Relaxed structures from a DFT study of an O vacancy holding one H in amorphous In-Ga-Zn oxide (In:Ga:Zn = 1:2:1)

They can include metastable forms and reference structures, such as a clean host or a free molecule. Learned potentials proposed many of the starting structures, and made any amorphous part.

A periodic cell (Ga36HIn18O98Zn18, charge -1), relaxed in r2SCAN:
171
Lattice="12.8322 0 0 0 12.8322 0 0 0 12.8322" pbc="T T T"
Ga 2.202 12.181 0.059
Zn 7.442 1.395 0.189
O 6.661 7.932 0.156
O 11.862 9.213 0.413
O 8.759 10.082 0.413
O 9.269 6.93 0.488
O 10.547 12.476 0.619
O 12.33 6.357 0.739
O 5.84 10.313 0.712
O 4.493 0.18 0.799
Ga 10.04 2.749 0.804
O 7.656 12.428 0.815
O 4.186 8.095 0.852
O 6.269 2.724 1.024
O 1.43 3.705 1.148
O 4.159 5.308 1.064
O 1.537 7.764 1.222
O 2.923 10.78 1.186
Ga 7.362 9.313 1.347
In 12.408 0.137 1.408
O 1.616 0.668 1.423
O 11.709 2.182 1.379
Ga 4.63 11.358 1.619
Ga 9.187 11.675 1.649
O 7.17 5.45 1.697
In 5.503 6.79 1.949
Ga 2.265 9.271 2.033
Zn 4.974 1.63 2.069
Ga 12.801 3.422 2.222
Zn 3.048 4.221 2.239
Ga 11.849 9.526 2.185
O 8.934 2.892 2.31
Ga 7.277 3.721 2.254
Zn 8.714 6.507 2.3
In 0.272 6.548 2.7
O 7.292 8.016 2.722
O 10.554 10.752 2.744
O 0.701 9.927 2.896
O 7.647 10.563 2.928
O 8.718 0.163 3.047
O 3.631 2.571 3.003
O 11.982 4.809 3.053
O 11.524 7.959 3.113
Zn 2.142 1.33 3.163
O 1.987 5.374 3.445
O 4.92 11.125 3.436
O 3.315 8.704 3.451
O 12.269 12.831 3.495
O 5.903 0.826 3.734
Ga 7.176 12.217 3.737
O 0.654 2.562 3.844
O 4.833 6.169 3.822
Ga 9.263 1.599 4.035
O 6.604 3.697 3.951
O 9.481 6.098 3.968
Ga 7.614 9.155 4.18
Zn 3.011 6.882 4.302
Ga 11.142 11.574 4.324
O 10.741 2.587 4.442
Zn 10.642 4.564 4.479
Ga 10.404 7.589 4.509
Ga 4.426 9.516 4.63
Ga 12.147 1.425 4.686
O 2.345 0.303 4.79
O 0.999 7.464 4.816
Zn 0.605 9.425 4.809
Ga 5.794 5.091 4.92
In 4.299 12.578 4.887
O 9.156 8.854 5.04
In 1.452 4.137 5.101
O 10.254 0.115 5.186
Ga 6.184 2.181 5.177
O 6.147 9.072 5.285
O 8.033 1.884 5.457
O 11.791 10.349 5.487
O 7.365 11.803 5.51
O 4.096 10.756 5.939
O 12.643 5.024 5.976
O 3.869 7.964 5.991
O 5.32 3.679 6.059
O 6.626 6.288 6.097
O 3.002 5.287 6.199
O 11.196 7.488 6.163
O 12.77 0.961 6.342
O 5.027 1.062 6.285
O 9.762 4.534 6.315
Ga 0.068 6.843 6.329
Ga 1.784 0.921 6.495
O 2.343 2.714 6.475
O 1.303 9.838 6.625
Ga 5.588 7.68 6.748
In 8.997 12.488 6.747
Zn 8.892 2.891 6.937
Zn 8.384 5.829 6.854
Zn 9.779 8.907 6.919
Zn 6.726 10.537 6.865
Ga 3.734 3.788 7.072
Ga 2.897 6.872 7.196
Ga 2.805 10.628 7.228
Zn 11.345 4.611 7.41
O 2.582 12.437 7.539
In 12.451 10.511 7.605
O 8.645 10.551 7.582
O 1.209 7.027 7.835
O 8.785 7.405 7.968
O 6.279 8.873 8.033
O 10.94 11.919 8
Ga 5.194 0.506 8.06
O 9.365 1.32 8.067
O 7.86 4.303 8.1
O 4.419 6.815 8.224
O 5.872 11.669 8.206
In 11.664 0.968 8.343
O 6.655 1.627 8.32
O 11.9 3.049 8.373
O 11.08 9.163 8.482
Ga 6.363 3.405 8.737
O 4.614 3.785 8.689
O 0.977 1.29 8.825
O 11.687 5.914 8.81
O 3.309 9.874 8.841
O 2.052 4.349 8.961
Ga 0.778 3.035 9.184
Ga 7.561 8.154 9.208
Zn 5.181 10.257 9.263
In 9.772 10.672 9.383
O 4.076 0.826 9.488
In 10.386 7.356 9.508
O 0.595 11.235 9.487
In 2.186 12.685 9.695
Ga 8.815 4.258 9.816
In 0.676 5.819 9.755
In 7.999 1.254 9.901
Ga 4.698 6.943 10.009
Zn 3.479 3.99 10.275
O 6.497 7.096 10.261
O 8.884 8.918 10.292
O 7.303 3.231 10.383
O 11.283 1.072 10.527
O 8.996 5.957 10.502
Ga 2.555 9.651 10.547
In 10.991 3.212 10.638
O 8.776 12.238 10.588
O 0.166 3.804 10.772
O 6.049 10.018 10.941
O 3.867 8.355 11.037
O 4.063 5.651 11.109
Ga 12.736 10.774 11.195
O 10.91 10.896 11.153
O 0.924 9.221 11.297
O 2.984 11.31 11.257
O 6.497 0.588 11.365
O 11.281 7.401 11.42
In 4.487 1.008 11.541
O 1.325 6.666 11.472
Ga 10.289 0.012 11.663
O 2.323 0.877 11.688
O 3.91 2.995 11.9
In 7.195 11.418 11.917
H 6.595 4.879 12.035
In 7.633 6.364 12.03
Zn 10.152 9.102 12.241
O 9.248 1.719 12.267
Ga 5.211 8.956 12.306
Ga 0.138 7.813 12.482
O 10.412 4.236 12.591
O 0.398 11.813 12.626
Zn 5.229 4.19 12.669
Ga 10.771 6.041 12.723
In 2.983 6.65 12.698
Zn 1.962 2.385 12.789

A periodic cell (Ga36HIn18O98Zn18, charge -1), relaxed in HSE06:
171
Lattice="12.8322 0 0 0 12.8322 0 0 0 12.8322" pbc="T T T"
Zn 1.993 2.356 0
O 6.694 7.95 0.141
Ga 2.196 12.169 0.051
Zn 7.452 1.396 0.172
O 11.876 9.215 0.423
O 8.773 10.081 0.433
O 9.262 6.887 0.495
O 10.563 12.475 0.611
O 12.335 6.372 0.75
O 5.841 10.309 0.716
O 4.505 0.162 0.792
Ga 10.051 2.762 0.815
O 4.222 8.062 0.824
O 7.678 12.425 0.798
O 6.283 2.718 1.025
O 4.147 5.306 1.055
O 1.428 3.691 1.161
O 1.548 7.771 1.226
O 2.914 10.769 1.18
Ga 7.363 9.32 1.346
In 12.409 0.15 1.404
O 1.612 0.66 1.418
O 11.71 2.187 1.398
Ga 4.62 11.343 1.616
Ga 9.201 11.677 1.637
O 7.144 5.444 1.72
In 5.496 6.777 1.945
Zn 4.992 1.609 2.061
Ga 2.241 9.283 2.052
Ga 12.806 3.423 2.238
Zn 3.042 4.228 2.246
Ga 11.848 9.525 2.192
O 8.935 2.904 2.312
Ga 7.274 3.716 2.257
Zn 8.688 6.503 2.307
In 0.273 6.55 2.705
O 7.278 8.025 2.716
O 10.562 10.758 2.743
O 0.69 9.934 2.911
O 7.635 10.568 2.941
O 8.738 0.169 3.037
O 3.638 2.559 2.963
O 11.997 4.815 3.063
O 11.534 7.963 3.122
Zn 2.142 1.343 3.157
O 3.319 8.698 3.438
O 4.877 11.111 3.433
O 12.273 0.01 3.488
O 1.977 5.371 3.46
O 5.915 0.799 3.737
O 4.831 6.155 3.81
Ga 7.217 12.225 3.755
O 0.656 2.569 3.86
O 6.589 3.685 3.944
Ga 9.267 1.611 4.025
O 9.495 6.104 3.961
Ga 7.603 9.152 4.177
Zn 3.012 6.883 4.299
Ga 11.155 11.583 4.316
O 10.745 2.586 4.438
Zn 10.641 4.565 4.484
Ga 10.405 7.593 4.508
Ga 4.414 9.518 4.624
Ga 12.145 1.426 4.691
O 2.367 0.306 4.773
O 0.997 7.467 4.82
Zn 0.586 9.424 4.827
Ga 5.788 5.081 4.911
In 4.305 12.561 4.881
O 9.141 8.839 5.038
In 1.439 4.146 5.115
O 10.263 0.119 5.18
Ga 6.185 2.168 5.167
O 6.136 9.079 5.28
O 8.033 1.899 5.434
O 11.783 10.369 5.495
O 7.407 11.807 5.52
O 4.057 10.752 5.927
O 5.314 3.664 6.039
O 12.646 5.033 5.987
O 3.869 7.948 5.985
O 6.612 6.28 6.09
O 2.997 5.273 6.21
O 11.209 7.503 6.152
O 5.029 1.044 6.274
O 12.778 0.967 6.344
O 9.76 4.53 6.33
Ga 0.074 6.848 6.335
Ga 1.79 0.918 6.457
O 2.339 2.711 6.466
O 1.285 9.858 6.642
Ga 5.586 7.682 6.74
In 9.042 12.472 6.748
Zn 8.888 2.881 6.933
Zn 8.369 5.819 6.861
Zn 9.783 8.896 6.92
Zn 6.751 10.54 6.87
Ga 3.739 3.77 7.051
Ga 2.903 6.859 7.197
Ga 2.789 10.643 7.234
Zn 11.347 4.621 7.423
O 2.558 12.453 7.537
In 12.443 10.512 7.618
O 8.667 10.559 7.591
O 1.219 7.021 7.831
Ga 5.184 0.49 8.05
O 8.793 7.396 7.969
O 6.294 8.864 8.024
O 10.952 11.93 8.013
O 9.347 1.302 8.063
O 7.842 4.287 8.102
O 4.421 6.828 8.225
O 5.852 11.654 8.183
O 6.635 1.614 8.323
In 11.674 0.97 8.363
O 11.893 3.041 8.361
O 11.079 9.169 8.489
Ga 6.352 3.387 8.739
O 4.605 3.769 8.672
O 11.695 5.942 8.812
O 3.301 9.889 8.841
O 0.948 1.294 8.889
O 2.027 4.348 8.996
Ga 0.749 3.043 9.205
Ga 7.571 8.145 9.198
Zn 5.183 10.248 9.257
In 9.779 10.672 9.388
O 4.078 0.788 9.49
In 10.387 7.36 9.519
O 0.592 11.241 9.487
In 2.179 12.69 9.697
Ga 8.792 4.259 9.814
In 0.666 5.819 9.771
In 7.985 1.236 9.876
Ga 4.7 6.955 10.007
Zn 3.488 4.004 10.27
O 6.493 7.12 10.263
O 8.888 8.921 10.274
O 7.3 3.208 10.373
O 11.259 1.09 10.528
O 8.976 5.963 10.48
Ga 2.552 9.652 10.544
In 10.962 3.219 10.64
O 8.776 12.244 10.592
O 0.112 3.839 10.761
O 6.047 10.045 10.948
O 3.881 8.374 11.025
O 4.062 5.666 11.101
O 10.914 10.897 11.147
Ga 12.741 10.781 11.192
O 0.92 9.224 11.289
O 2.96 11.309 11.251
O 6.495 0.585 11.358
O 11.271 7.403 11.432
In 4.489 1 11.534
O 1.329 6.673 11.476
Ga 10.277 0.033 11.668
O 2.344 0.868 11.698
O 3.931 2.984 11.884
In 7.19 11.43 11.918
H 6.619 4.891 12.038
In 7.641 6.381 12.019
Zn 10.176 9.136 12.238
O 9.262 1.729 12.29
Ga 5.234 8.951 12.296
Ga 0.145 7.818 12.488
O 10.433 4.238 12.597
O 0.392 11.822 12.623
Zn 5.232 4.18 12.682
Ga 10.781 6.042 12.737
In 2.989 6.654 12.692

A periodic cell (Ga36In18O99Zn18), relaxed in r2SCAN:
171
Lattice="12.8322 0 0 0 12.8322 0 0 0 12.8322" pbc="T T T"
Ga 2.195 12.223 0.024
Zn 7.496 1.453 0.114
O 6.605 7.961 0.165
O 11.9 9.208 0.408
O 8.755 10.075 0.422
O 9.31 6.967 0.551
O 10.567 12.367 0.626
O 4.489 0.171 0.726
O 12.291 6.309 0.731
O 5.824 10.342 0.694
O 7.678 12.466 0.737
O 4.143 8.132 0.839
Ga 10.024 2.783 0.939
O 6.264 2.689 1.01
O 4.204 5.296 1
O 1.411 3.656 1.165
O 1.526 7.743 1.196
O 2.892 10.787 1.16
Ga 7.339 9.336 1.334
In 12.404 0.1 1.399
O 1.58 0.639 1.404
O 11.645 2.155 1.526
O 7.148 5.473 1.611
Ga 4.59 11.366 1.597
Ga 9.16 11.647 1.638
In 5.472 6.817 1.921
Zn 4.91 1.625 1.989
Ga 2.258 9.265 1.997
Zn 3.057 4.173 2.146
Ga 12.805 3.399 2.243
Ga 7.18 3.751 2.214
Ga 11.835 9.491 2.181
Zn 8.7 6.493 2.332
O 8.881 2.983 2.399
In 0.267 6.532 2.656
O 7.289 8.027 2.712
O 10.532 10.701 2.744
O 0.687 9.88 2.891
O 7.626 10.593 2.897
O 8.696 0.197 2.992
O 3.623 2.547 3.013
Zn 2.099 1.326 3.129
O 11.504 7.916 3.097
O 12.077 4.777 3.208
O 2.008 5.374 3.376
O 4.867 11.142 3.421
O 3.274 8.726 3.46
O 12.312 12.793 3.488
O 5.87 0.813 3.699
Ga 7.173 12.242 3.72
O 0.583 2.498 3.849
O 4.826 6.217 3.813
Ga 9.195 1.681 3.93
O 6.447 3.73 3.91
O 9.472 6.04 4.001
Ga 7.612 9.184 4.161
Zn 2.982 6.886 4.254
Ga 11.2 11.514 4.279
Ga 10.375 7.574 4.486
O 10.639 2.606 4.612
Zn 10.655 4.583 4.605
Ga 4.411 9.559 4.613
Ga 12.04 1.375 4.681
O 2.296 0.304 4.782
O 0.965 7.396 4.834
Zn 0.625 9.379 4.795
Ga 5.804 5.169 4.908
In 4.253 12.618 4.868
In 1.27 4.186 4.976
O 9.148 8.85 5.018
O 10.296 0.083 5.087
Ga 6.149 2.182 5.072
O 7.974 1.943 5.341
O 6.141 9.101 5.26
O 11.804 10.302 5.482
O 7.421 11.768 5.468
O 3.887 8.012 5.957
O 4.152 10.807 5.962
O 12.516 4.966 6.071
O 6.639 6.33 6.083
O 5.368 3.759 6.184
O 2.876 5.346 6.153
O 11.142 7.448 6.152
O 5.041 1.124 6.261
O 2.213 2.748 6.313
Ga 0.002 6.8 6.33
O 12.675 1.03 6.369
Ga 1.693 0.95 6.462
O 9.646 4.482 6.559
O 1.343 9.822 6.591
In 9.146 12.271 6.642
Ga 5.605 7.742 6.721
Zn 9.09 2.692 6.769
Zn 6.714 10.58 6.849
Zn 9.786 8.838 6.914
Ga 3.495 3.821 6.981
Zn 8.303 5.806 7.029
Ga 2.912 6.952 7.131
Ga 2.802 10.683 7.199
O 2.5 12.476 7.505
Zn 11.299 4.539 7.601
O 8.656 10.445 7.569
In 12.485 10.447 7.6
O 1.22 7.126 7.777
O 9.36 1.151 7.87
Ga 6.044 3.596 8.004
O 8.759 7.418 8.016
O 6.25 8.939 8.024
O 10.973 11.858 7.968
Ga 5.245 0.602 8.055
O 4.422 6.825 8.187
O 6.048 11.812 8.235
In 11.65 0.945 8.356
O 6.597 1.89 8.368
O 7.308 4.767 8.455
O 11.107 9.114 8.483
O 4.325 3.688 8.581
O 0.941 1.353 8.793
O 11.692 3.072 8.796
O 11.725 5.972 8.82
O 3.341 9.95 8.811
O 1.776 4.37 9.184
Ga 7.54 8.256 9.206
Zn 5.183 10.415 9.228
In 9.798 10.631 9.365
O 4.091 0.743 9.463
Ga 0.624 2.984 9.517
In 10.352 7.343 9.539
O 0.603 11.212 9.466
In 0.747 6.142 9.621
In 8.069 1.183 9.683
In 2.151 12.715 9.674
O 9.008 3.001 9.955
Ga 4.755 6.977 9.974
Ga 8.05 4.524 10.13
Zn 3.403 4.044 10.257
O 6.538 7.176 10.289
O 8.882 8.926 10.311
O 11.166 0.864 10.471
Ga 2.571 9.683 10.516
O 9.153 5.91 10.634
O 8.747 12.185 10.555
O 6.013 10.081 10.914
In 10.866 2.908 10.953
O 3.868 8.368 11.002
O 4.081 5.688 11.05
O 10.917 10.813 11.148
O 0.938 9.161 11.229
Ga 12.757 10.729 11.177
O 2.976 11.322 11.241
O 6.556 0.773 11.263
O 0.143 3.119 11.277
O 11.296 7.423 11.424
In 4.474 1.08 11.501
O 1.289 6.576 11.502
O 2.312 0.895 11.638
O 6.926 4.576 11.6
Ga 10.271 12.667 11.68
O 3.889 3.039 11.824
In 7.126 11.505 11.867
In 7.686 6.469 12.105
Ga 5.174 9.005 12.284
Zn 10.17 9.12 12.267
O 9.387 1.71 12.399
Zn 1.592 2.473 12.52
Zn 5.271 4.198 12.517
Ga 0.136 7.782 12.496
O 10.395 4.213 12.622
O 0.393 11.816 12.569
Ga 10.743 6.038 12.66
In 3.004 6.651 12.657

A periodic cell (Ga36HIn18O98Zn18, charge +1), relaxed in r2SCAN:
171
Lattice="12.8322 0 0 0 12.8322 0 0 0 12.8322" pbc="T T T"
O 6.69 8.071 0.046
Ga 2.244 12.232 0.05
O 9.519 7.214 0.249
Zn 7.61 1.399 0.259
O 8.736 10.148 0.443
O 11.97 9.074 0.468
O 12.301 6.252 0.591
O 5.813 10.373 0.719
O 10.607 12.355 0.698
O 4.501 0.22 0.771
Ga 10.183 2.792 0.823
O 4.385 5.275 0.783
O 4.271 8.105 0.763
O 6.452 2.728 1.04
O 7.669 12.464 0.962
O 1.612 3.77 1.092
O 1.583 7.695 1.169
O 2.875 10.802 1.204
O 11.839 2.148 1.321
O 1.653 0.703 1.425
Ga 7.312 9.385 1.362
In 12.452 0.081 1.489
O 7.256 5.447 1.453
Ga 4.577 11.391 1.605
In 5.617 6.754 1.805
Ga 9.232 11.654 1.772
Zn 5.091 1.672 2.024
Zn 8.78 6.579 1.974
Ga 2.214 9.256 1.985
Ga 0.156 3.348 2.099
Ga 7.437 3.807 2.225
Zn 3.275 4.349 2.153
O 9.189 3.258 2.287
Ga 11.891 9.401 2.269
In 0.281 6.421 2.468
O 7.353 7.982 2.611
O 10.598 10.628 2.831
O 3.743 2.649 2.917
O 7.675 10.537 2.915
O 12.113 4.661 3.001
O 0.721 9.796 3.007
O 8.757 0.158 3.149
Zn 2.289 1.407 3.128
O 11.69 7.807 3.214
O 2.017 5.467 3.341
O 3.324 8.663 3.317
O 4.868 11.155 3.415
O 9.496 5.949 3.647
O 4.88 5.956 3.641
O 12.109 12.801 3.573
O 5.926 0.811 3.704
Zn 10.343 4.203 3.715
Ga 7.152 12.175 3.697
O 0.725 2.535 3.769
O 6.723 3.66 3.898
Zn 3.15 6.849 4.162
Ga 7.634 9.083 4.151
Ga 10.377 7.34 4.447
Ga 9.385 1.157 4.533
Ga 4.379 9.521 4.514
Ga 11.182 11.407 4.469
Ga 12.262 1.474 4.643
O 10.682 2.442 4.588
O 2.348 0.321 4.739
In 4.303 12.628 4.85
Ga 5.917 5.066 4.867
O 9.194 8.715 4.941
Zn 0.609 9.111 4.926
In 1.312 4.282 4.981
Ga 6.28 2.171 5.111
O 6.066 8.957 5.053
O 1.124 7.292 5.448
O 7.24 11.545 5.434
O 10.089 12.516 5.48
O 7.972 1.605 5.636
O 11.884 10.162 5.58
O 3.802 7.982 5.747
O 4.209 10.785 5.953
O 5.66 3.686 6.132
O 12.534 4.815 6.1
O 6.576 6.303 6.065
O 11.078 7.31 6.117
O 5.076 1.092 6.244
O 12.697 0.886 6.319
O 2.812 5.298 6.251
Ga 1.715 0.93 6.421
O 2.074 2.739 6.375
Ga 5.436 7.64 6.617
O 1.473 9.752 6.71
Zn 6.145 10.548 6.684
O 9.175 4.268 6.814
Ga 12.634 6.573 6.757
Zn 9.885 8.775 6.828
Ga 2.532 7.104 6.897
In 8.607 12.096 6.928
Zn 11.024 4.321 7.227
Ga 2.874 10.725 7.245
Zn 8.638 2.551 7.274
Zn 8.046 5.728 7.3
Ga 2.879 3.946 7.474
O 2.519 12.521 7.522
In 12.584 10.292 7.691
O 6.092 8.958 7.766
O 8.735 7.422 7.929
O 8.617 10.183 7.878
Ga 5.393 0.707 8.002
Ga 5.91 3.68 7.965
O 4.173 6.96 8.005
O 9.245 0.883 8.102
O 1.119 7.025 8.1
O 6.378 11.965 8.141
O 11.124 11.684 8.161
In 11.567 0.814 8.306
O 6.682 2.012 8.381
O 11.632 5.839 8.423
O 11.547 2.899 8.482
O 11.152 8.983 8.492
O 4.224 3.376 8.568
O 6.895 4.941 8.767
Ga 7.599 8.63 8.807
O 0.859 1.287 8.926
O 3.515 10.178 8.878
O 1.842 4.232 9.066
Ga 0.442 2.995 9.304
In 10.327 7.17 9.353
O 4.348 0.32 9.515
In 9.953 10.536 9.501
Zn 5.141 11.107 9.478
Ga 4.738 7.39 9.647
O 0.846 11.004 9.621
In 2.189 12.723 9.691
In 0.425 5.891 9.829
In 8.031 1.127 9.853
O 8.736 3.074 9.973
O 6.518 7.579 10.006
Zn 3.472 3.977 10.278
O 8.935 8.787 10.344
O 11.205 1.007 10.519
Ga 7.62 4.507 10.478
Ga 2.532 9.785 10.461
O 9.057 5.802 10.575
In 10.69 3.089 10.672
O 12.623 3.943 10.729
O 4.315 5.797 10.695
O 8.851 12.136 10.696
H 5.223 5.478 10.9
O 6.029 10.28 10.939
O 11.647 7.019 11.048
O 3.864 8.452 10.953
Ga 12.831 10.657 11.33
O 11.011 10.771 11.276
O 3.037 11.37 11.316
O 6.628 0.726 11.396
O 1.046 9.134 11.409
In 4.577 1.022 11.533
O 1.508 6.49 11.468
In 7.973 7.269 11.547
O 2.413 0.962 11.641
O 4.132 3.057 11.827
Ga 10.339 12.796 11.754
In 7.277 11.485 12.028
Ga 5.197 9.091 12.218
O 9.405 1.667 12.401
Ga 10.802 5.982 12.42
Ga 0.286 7.675 12.441
Zn 5.772 4.102 12.496
O 10.357 4.208 12.484
Zn 10.238 9.224 12.492
In 3.164 6.681 12.573
O 0.441 11.846 12.646
Zn 2.149 2.401 12.821

A periodic cell (Ga36HIn18O98Zn18, charge +1), relaxed in HSE06:
171
Lattice="12.8322 0 0 0 12.8322 0 0 0 12.8322" pbc="T T T"
Zn 2.175 2.361 0.032
Ga 2.224 12.207 0.042
O 6.732 8.079 0.051
Zn 7.614 1.403 0.219
O 9.536 7.199 0.245
O 11.983 9.067 0.466
O 8.745 10.146 0.468
O 12.339 6.266 0.563
O 10.612 12.368 0.68
O 4.525 0.2 0.773
Ga 10.195 2.809 0.825
O 4.371 5.266 0.799
O 4.308 8.058 0.767
O 5.814 10.356 0.755
O 7.697 12.464 0.918
O 6.466 2.717 1.044
O 1.613 3.755 1.1
O 1.595 7.725 1.153
O 2.882 10.783 1.182
O 11.844 2.156 1.322
O 1.651 0.685 1.42
Ga 7.319 9.396 1.382
In 12.45 0.097 1.457
O 7.25 5.446 1.477
Ga 4.573 11.38 1.621
Ga 9.238 11.662 1.746
In 5.62 6.733 1.823
Zn 5.123 1.64 2.036
Zn 8.772 6.585 1.975
Ga 2.212 9.268 2.011
Ga 0.165 3.342 2.109
Ga 7.435 3.8 2.229
Zn 3.266 4.331 2.171
O 9.19 3.266 2.283
Ga 11.909 9.396 2.262
In 0.287 6.42 2.44
O 7.348 7.988 2.617
O 10.622 10.638 2.802
O 3.747 2.615 2.887
O 7.662 10.545 2.948
O 12.117 4.672 2.964
O 0.722 9.802 3.018
O 8.77 0.16 3.123
Zn 2.281 1.396 3.131
O 11.71 7.802 3.199
O 3.321 8.668 3.334
O 1.998 5.472 3.351
O 4.801 11.142 3.434
O 12.169 12.813 3.539
O 4.874 5.955 3.649
O 9.52 5.968 3.641
O 5.943 0.766 3.728
Zn 10.36 4.221 3.697
O 0.731 2.548 3.782
Ga 7.217 12.178 3.774
O 6.686 3.653 3.882
Zn 3.144 6.856 4.171
Ga 7.633 9.074 4.159
Ga 10.4 7.352 4.44
Ga 11.232 11.426 4.412
Ga 9.4 1.194 4.477
Ga 4.377 9.525 4.539
Ga 12.274 1.464 4.647
O 10.714 2.45 4.552
O 2.368 0.329 4.75
Ga 5.905 5.056 4.87
O 9.194 8.701 4.939
In 4.303 12.609 4.871
In 1.31 4.288 4.991
Zn 0.618 9.133 4.952
Ga 6.278 2.158 5.109
O 6.071 8.977 5.068
O 10.154 12.566 5.397
O 1.147 7.317 5.478
O 7.351 11.559 5.505
O 7.997 1.657 5.565
O 11.876 10.194 5.563
O 3.81 7.98 5.76
O 4.213 10.781 5.985
O 5.671 3.672 6.129
O 12.541 4.837 6.094
O 6.562 6.296 6.06
O 11.11 7.333 6.103
O 5.085 1.074 6.245
O 12.707 0.875 6.323
O 2.808 5.29 6.259
Ga 1.722 0.932 6.419
O 2.057 2.744 6.383
Ga 5.444 7.649 6.618
O 1.428 9.824 6.72
Zn 6.202 10.576 6.731
O 9.19 4.271 6.823
Ga 12.653 6.587 6.762
Zn 9.869 8.734 6.836
Ga 2.549 7.09 6.911
In 8.844 12.032 6.915
Zn 8.654 2.54 7.219
Zn 11.037 4.337 7.24
Zn 8.032 5.711 7.296
Ga 2.858 10.739 7.257
Ga 2.855 3.946 7.486
O 2.535 12.542 7.532
In 12.527 10.347 7.672
O 6.108 8.941 7.772
O 8.742 7.4 7.94
O 8.602 10.168 7.896
Ga 5.353 0.679 8.014
Ga 5.899 3.653 7.961
O 4.183 6.967 8.014
O 9.224 0.893 8.078
O 1.137 7.009 8.11
O 10.977 11.71 8.072
O 6.272 11.928 8.203
In 11.586 0.801 8.345
O 6.643 1.984 8.378
O 11.644 5.865 8.421
O 11.533 2.887 8.476
O 11.14 9.006 8.492
O 4.211 3.394 8.561
O 6.889 4.909 8.758
Ga 7.6 8.601 8.813
O 3.446 10.157 8.898
O 0.838 1.304 8.951
O 1.829 4.228 9.078
Ga 0.416 3.014 9.299
In 10.333 7.17 9.358
O 4.293 0.35 9.539
In 9.93 10.517 9.516
Zn 5.074 11.095 9.515
O 0.666 11.17 9.541
Ga 4.752 7.361 9.658
In 2.158 12.725 9.694
In 7.997 1.111 9.806
In 0.428 5.904 9.835
O 8.715 3.044 10.005
O 6.522 7.572 10.025
Zn 3.48 3.967 10.278
O 8.928 8.77 10.341
O 11.189 1.009 10.513
Ga 7.616 4.499 10.468
Ga 2.574 9.713 10.505
O 9.047 5.799 10.561
In 10.667 3.087 10.67
O 12.582 3.97 10.703
O 4.321 5.782 10.707
O 8.833 12.144 10.689
H 5.226 5.464 10.903
O 11.65 7.018 11.038
O 3.894 8.426 10.979
O 5.987 10.295 10.985
O 0.995 9.163 11.3
Ga 12.816 10.719 11.253
O 10.99 10.771 11.267
O 2.961 11.343 11.286
O 6.617 0.723 11.375
In 4.571 1.016 11.539
O 1.53 6.541 11.452
In 7.989 7.255 11.554
O 2.42 0.929 11.66
Ga 10.306 12.816 11.749
O 4.116 3.037 11.833
In 7.265 11.489 12.019
Ga 5.23 9.065 12.251
O 9.423 1.685 12.41
Ga 10.83 5.984 12.421
Ga 0.296 7.71 12.42
Zn 5.751 4.084 12.512
O 10.376 4.215 12.481
Zn 10.25 9.235 12.506
In 3.163 6.662 12.598
O 0.426 11.83 12.638
